Relaxed structures: Fm-3m Al(100) on Fd-3m ZnGa2O4(100)

9 cells of Al(100) on 2 of ZnGa2O4(100), with [01-1] along [001]; the film is strained by −1.4% and −1.4% in the plane and +1.7% along its normal. The learned potential PET-MAD placed the film on the substrate, for up to three pairs of terminations. DFT then relaxed up to 6 Å on each side of the interface, with the rest of the substrate held and the rest of the film rigid, and the same atoms of each slab alone.

The interface (Al54Ga36O72Zn18), relaxed in r2SCAN+rVV10:
180
Lattice="5.8848 5.8848 0 -5.8848 5.8848 0 0 0 44.8" pbc="T T F"
O 1.332 3.342 7.015
O 1.332 9.227 7.015
O -1.476 5.254 7.403
O 4.409 5.254 7.403
Ga -0.07 4.226 7.487
Ga -0.07 10.111 7.487
Zn 2.412 2.984 8.483
Zn 2.412 8.868 8.483
Ga -1.542 5.882 9.204
Ga 4.343 5.882 9.204
O -0.055 1.241 9.333
O -0.055 7.126 9.333
O 0.041 4.487 9.419
O -3.038 7.221 9.421
O 2.846 7.221 9.421
O 0.041 10.371 9.419
O -3.064 4.586 9.559
O 2.821 4.586 9.559
Ga -4.55 5.909 9.649
Ga 1.335 5.909 9.649
Zn -0.014 2.815 10.486
Zn -0.014 8.7 10.486
O -1.639 5.894 11.364
O 4.246 5.894 11.364
Ga -2.931 4.426 11.517
Ga 2.954 4.426 11.517
O -4.287 5.915 11.527
O 1.597 5.915 11.527
Ga -2.916 7.355 11.516
Ga 2.969 7.355 11.516
O -1.614 2.94 11.601
O 1.618 2.926 11.601
O -1.614 8.825 11.601
O 1.618 8.811 11.601
Zn -0.081 5.884 12.561
Zn 5.804 5.884 12.561
O -2.942 4.279 13.496
O 2.942 4.279 13.496
O -2.942 7.49 13.496
O 2.942 7.49 13.496
Ga -1.471 2.942 13.591
Ga 1.471 2.942 13.591
Ga -1.471 8.827 13.591
Ga 1.471 8.827 13.591
O 0 1.605 13.686
O 0 4.279 13.686
O 0 7.49 13.686
O 0 10.164 13.686
Zn -2.942 5.885 14.631
Zn 2.942 5.885 14.631
O -1.337 2.942 15.576
O 1.337 2.942 15.576
O -1.337 8.827 15.576
O 1.337 8.827 15.576
Ga 0 1.471 15.671
Ga 0 4.414 15.671
Ga 0 7.356 15.671
Ga 0 10.298 15.671
O -4.548 5.885 15.766
O -1.337 5.885 15.766
O 1.337 5.885 15.766
O 4.548 5.885 15.766
Zn -2.942 2.942 16.712
Zn 2.942 2.942 16.712
O 0 1.337 17.657
O 0 4.548 17.657
O 0 7.222 17.657
O 0 10.433 17.657
O -2.942 4.548 17.847
O 2.942 4.548 17.847
Ga -4.414 5.885 17.752
Ga -1.471 5.885 17.752
Ga 1.471 5.885 17.752
Ga 4.414 5.885 17.752
O -2.942 7.222 17.847
O 2.942 7.222 17.847
Zn 0 2.942 18.792
Zn 0 8.827 18.792
O -4.279 5.885 19.738
O -1.605 5.885 19.738
O 1.605 5.885 19.738
O 4.279 5.885 19.738
Ga -2.942 4.414 19.833
Ga 2.942 4.414 19.833
Ga -2.942 7.356 19.833
Ga 2.942 7.356 19.833
O -1.605 2.942 19.927
O 1.605 2.942 19.927
O -1.605 8.827 19.927
O 1.606 8.827 19.927
Zn 0.001 5.866 20.86
Zn 0.004 11.761 20.889
O -2.948 4.246 21.796
O 2.95 4.312 21.82
O -2.93 7.54 21.802
O 2.927 7.477 21.818
Ga -1.448 2.919 21.898
Ga 1.467 2.998 21.914
Ga 1.459 8.812 21.91
Ga -1.472 8.87 21.917
O 0.056 1.604 22.016
O -0.011 4.298 22.025
O -0.033 7.486 21.985
O 0.011 10.155 22.042
Zn -2.89 5.896 22.796
Zn 2.938 5.902 22.975
O -1.343 2.9 23.818
O 1.378 3.032 23.894
Ga -0.106 7.302 23.915
O 1.265 8.728 23.923
Ga 0.172 1.482 24
O -4.43 5.85 24.043
O -1.346 8.832 23.959
Ga -0.125 4.396 24.089
O -1.383 5.892 24.119
O 4.601 5.866 24.068
Ga 0.073 10.288 24.071
O 1.249 5.899 24.165
Zn -2.934 3.057 24.971
Zn 2.973 3.413 25.071
Ga -3.075 5.385 25.556
Al 4.753 6.203 25.866
Ga 1.953 5.645 25.955
O -0.092 10.631 26.047
O -0.206 4.016 26.056
O 3.246 7.199 26.086
Al 0.214 2.378 26.733
O 2.001 2.459 26.798
Al -1.14 4.61 27.518
Al 0.915 10.359 27.53
Al -3.143 6.801 27.622
Al 2.859 8.28 27.601
Al 2.748 3.946 27.75
Al -0.911 8.308 27.779
Al 0.862 6.375 27.999
Al -0.985 2.445 29.359
Al -2.995 4.446 29.586
Al -5.005 6.401 29.556
Al 2.978 6.394 29.62
Al -1.041 10.354 29.565
Al 0.912 4.339 29.691
Al -1.107 6.381 29.713
Al 0.941 8.43 29.695
Al -3.001 8.305 29.884
Al -1.052 4.399 31.608
Al 0.927 6.398 31.604
Al 4.869 6.422 31.611
Al 2.916 8.363 31.625
Al 0.927 10.339 31.636
Al 0.883 2.457 31.666
Al 2.905 4.46 31.654
Al -3.011 6.363 31.681
Al -1 8.381 31.657
Al -1.032 2.472 33.626
Al -2.993 4.434 33.626
Al 0.93 4.434 33.626
Al -4.955 6.395 33.626
Al -1.032 6.395 33.626
Al 2.892 6.395 33.626
Al -2.993 8.357 33.626
Al 0.93 8.357 33.626
Al -1.032 10.319 33.626
Al 0.93 2.472 35.663
Al -1.032 4.433 35.663
Al 2.891 4.433 35.663
Al -2.994 6.395 35.663
Al 0.93 6.395 35.663
Al 4.853 6.395 35.663
Al -1.032 8.356 35.663
Al 2.891 8.356 35.663
Al 0.93 10.318 35.663
Al -1.03 2.47 37.713
Al -2.992 4.432 37.713
Al 0.931 4.432 37.713
Al -4.954 6.394 37.713
Al -1.03 6.394 37.713
Al 2.893 6.394 37.713
Al -2.992 8.355 37.713
Al 0.931 8.355 37.713
Al -1.03 10.317 37.713

The strained slab of Fm-3m Al(100) alone (Al54), relaxed in r2SCAN+rVV10:
54
Lattice="5.8848 5.8848 0 -5.8848 5.8848 0 0 0 24" pbc="T T F"
Al 0.943 2.526 7.102
Al -1.018 4.488 7.102
Al 2.905 4.488 7.102
Al -2.98 6.449 7.102
Al 0.943 6.449 7.102
Al 4.866 6.449 7.102
Al -1.019 8.411 7.102
Al 2.905 8.411 7.102
Al 0.943 10.373 7.102
Al -1.019 2.526 9.081
Al -2.98 4.488 9.081
Al 0.943 4.488 9.081
Al -4.942 6.449 9.081
Al -1.019 6.449 9.081
Al 2.905 6.449 9.081
Al -2.98 8.411 9.081
Al 0.943 8.411 9.081
Al -1.019 10.373 9.081
Al 0.943 2.526 11.002
Al -1.019 4.488 11.002
Al 2.904 4.488 11.002
Al -2.98 6.449 11.002
Al 0.943 6.449 11.002
Al 4.866 6.449 11.002
Al -1.019 8.411 11.002
Al 2.905 8.411 11.002
Al 0.943 10.373 11.002
Al -1.019 2.526 13.018
Al -2.981 4.488 13.018
Al 0.942 4.488 13.018
Al -4.942 6.45 13.018
Al -1.019 6.45 13.018
Al 2.904 6.45 13.018
Al -2.981 8.411 13.018
Al 0.943 8.411 13.018
Al -1.019 10.373 13.018
Al 0.942 2.526 15.054
Al -1.019 4.487 15.054
Al 2.904 4.487 15.054
Al -2.981 6.449 15.054
Al 0.942 6.449 15.054
Al 4.865 6.449 15.054
Al -1.019 8.411 15.054
Al 2.904 8.411 15.054
Al 0.942 10.372 15.054
Al -1.018 2.525 17.104
Al -2.979 4.486 17.104
Al 0.944 4.486 17.104
Al -4.941 6.448 17.104
Al -1.018 6.448 17.104
Al 2.905 6.448 17.104
Al -2.979 8.409 17.104
Al 0.944 8.409 17.104
Al -1.018 10.371 17.104

The interface (Al54Ga36O72Zn18), relaxed in r2SCAN+rVV10:
180
Lattice="5.8848 5.8848 0 -5.8848 5.8848 0 0 0 44.8" pbc="T T F"
O 1.43 2.676 6.886
O -1.661 3.878 6.905
O 1.43 8.561 6.886
O -1.661 9.763 6.905
Ga -0.043 3.439 7.248
Ga -0.043 9.323 7.248
Zn -2.963 2.997 7.941
Zn 2.922 2.997 7.941
O -0.057 1.24 9.043
O 0.058 4.543 8.995
O -0.057 7.125 9.043
O 0.058 10.428 8.995
O -2.989 4.616 9.249
O 2.896 4.616 9.249
Ga -1.454 5.833 9.192
Ga 4.431 5.833 9.192
Ga -4.465 5.943 9.246
Ga 1.42 5.943 9.246
O -2.935 7.192 9.167
O 2.95 7.193 9.167
Zn 0.006 2.873 10.172
Zn 0.006 8.758 10.172
Ga -2.958 4.418 11.223
Ga 2.927 4.418 11.223
O -4.28 5.912 11.179
O -1.612 5.873 11.151
O 1.605 5.912 11.179
O 4.273 5.873 11.151
Ga -2.921 7.365 11.204
Ga 2.963 7.365 11.204
O -1.606 2.945 11.298
O 1.61 2.937 11.301
O -1.606 8.83 11.298
O 1.61 8.822 11.301
Zn -0.013 5.886 12.287
Zn 5.872 5.886 12.287
O -2.942 4.279 13.199
O 2.942 4.279 13.199
O -2.942 7.49 13.199
O 2.942 7.49 13.199
Ga -1.471 2.942 13.294
Ga 1.471 2.942 13.294
Ga -1.471 8.827 13.294
Ga 1.471 8.827 13.294
O 0 1.605 13.389
O 0 4.279 13.389
O 0 7.49 13.389
O 0 10.164 13.389
Zn -2.942 5.885 14.334
Zn 2.942 5.885 14.334
O -1.337 2.942 15.28
O 1.337 2.942 15.28
O -1.337 8.827 15.28
O 1.337 8.827 15.28
Ga 0 1.471 15.375
Ga 0 4.414 15.375
Ga 0 7.356 15.375
Ga 0 10.298 15.375
O -4.548 5.885 15.469
O -1.337 5.885 15.469
O 1.337 5.885 15.469
O 4.548 5.885 15.469
Zn -2.942 2.942 16.415
Zn 2.942 2.942 16.415
O 0 1.337 17.36
O 0 4.548 17.36
O 0 7.222 17.36
O 0 10.433 17.36
Ga -4.414 5.885 17.455
Ga -1.471 5.885 17.455
Ga 1.471 5.885 17.455
Ga 4.414 5.885 17.455
O -2.942 4.548 17.55
O 2.942 4.548 17.55
O -2.942 7.222 17.55
O 2.942 7.222 17.55
Zn 0 2.942 18.495
Zn 0 8.827 18.495
O -4.279 5.885 19.441
O -1.605 5.885 19.441
O 1.605 5.885 19.441
O 4.279 5.885 19.441
Ga -2.942 4.414 19.536
Ga 2.942 4.414 19.536
Ga -2.942 7.356 19.536
Ga 2.942 7.356 19.536
O -1.605 2.942 19.631
O 1.605 2.942 19.631
O -1.605 8.827 19.631
O 1.606 8.827 19.631
Zn 0.002 0.016 20.564
Zn 0.002 5.87 20.56
O -2.94 4.285 21.536
O 2.947 4.268 21.53
O -2.938 7.486 21.537
O 2.946 7.491 21.531
Ga 1.477 2.936 21.629
Ga -1.478 2.95 21.611
Ga -1.469 8.817 21.59
Ga 1.488 8.825 21.612
O -0.002 1.621 21.71
O 0.008 4.27 21.707
O 0.02 7.49 21.681
O 0.016 10.148 21.665
Zn -2.866 5.884 22.724
Zn 3.016 5.882 22.681
O -1.351 2.962 23.645
Ga 0.001 7.307 23.617
O -1.302 8.815 23.606
O 1.281 8.83 23.644
Ga -0.011 10.34 23.592
Ga -0.08 1.441 23.668
O 1.292 2.938 23.667
Ga -0.048 4.441 23.661
O 1.371 5.839 23.842
O 4.632 5.846 23.754
O -4.537 5.908 23.845
O -1.238 5.905 23.81
Zn -2.887 8.783 24.672
Zn -2.973 3.025 24.822
Ga 1.797 5.789 25.732
Ga -4.423 6.03 25.795
O 2.972 7.217 25.784
O -3.289 4.548 26.013
O 2.958 4.202 26.198
O -3.092 7.491 26.199
Al 2.004 2.95 27.359
Al -0.61 3.199 27.404
Al -1.92 6.889 27.498
Al 3.314 7.41 27.512
Al 4.205 4.542 27.569
Al 0.302 5.587 27.619
Al 0.073 0.626 27.815
Al -3.329 4.231 27.764
Al 0.288 8.448 27.788
Al 2.164 4.673 29.619
Al -3.59 6.454 29.594
Al -1.799 8.567 29.623
Al -1.499 4.547 29.692
Al 0.32 10.412 29.705
Al 0.374 2.545 29.803
Al 4.191 6.47 29.848
Al 2.322 8.429 29.813
Al 0.262 6.679 29.928
Al 0.325 0.632 31.727
Al -1.64 2.611 31.744
Al 2.295 2.625 31.694
Al -3.579 4.576 31.684
Al 4.222 4.551 31.728
Al -1.677 6.544 31.713
Al 0.325 4.564 31.751
Al 2.279 6.51 31.768
Al 0.301 8.542 31.78
Al 0.318 2.612 33.721
Al -1.644 4.574 33.721
Al 2.28 4.574 33.721
Al -3.605 6.536 33.721
Al 0.318 6.536 33.721
Al 4.241 6.536 33.721
Al -1.644 8.497 33.721
Al 2.28 8.497 33.721
Al 0.318 10.459 33.721
Al 0.317 0.65 35.758
Al -1.644 2.612 35.758
Al 2.279 2.612 35.758
Al -3.606 4.574 35.758
Al 0.317 4.574 35.758
Al 4.241 4.574 35.758
Al -1.644 6.535 35.758
Al 2.279 6.535 35.758
Al 0.317 8.497 35.758
Al 0.319 2.611 37.807
Al -1.643 4.572 37.807
Al 2.281 4.572 37.807
Al -3.604 6.534 37.807
Al 0.319 6.534 37.807
Al 4.242 6.534 37.807
Al -1.643 8.495 37.807
Al 2.281 8.495 37.807
Al 0.319 10.457 37.807
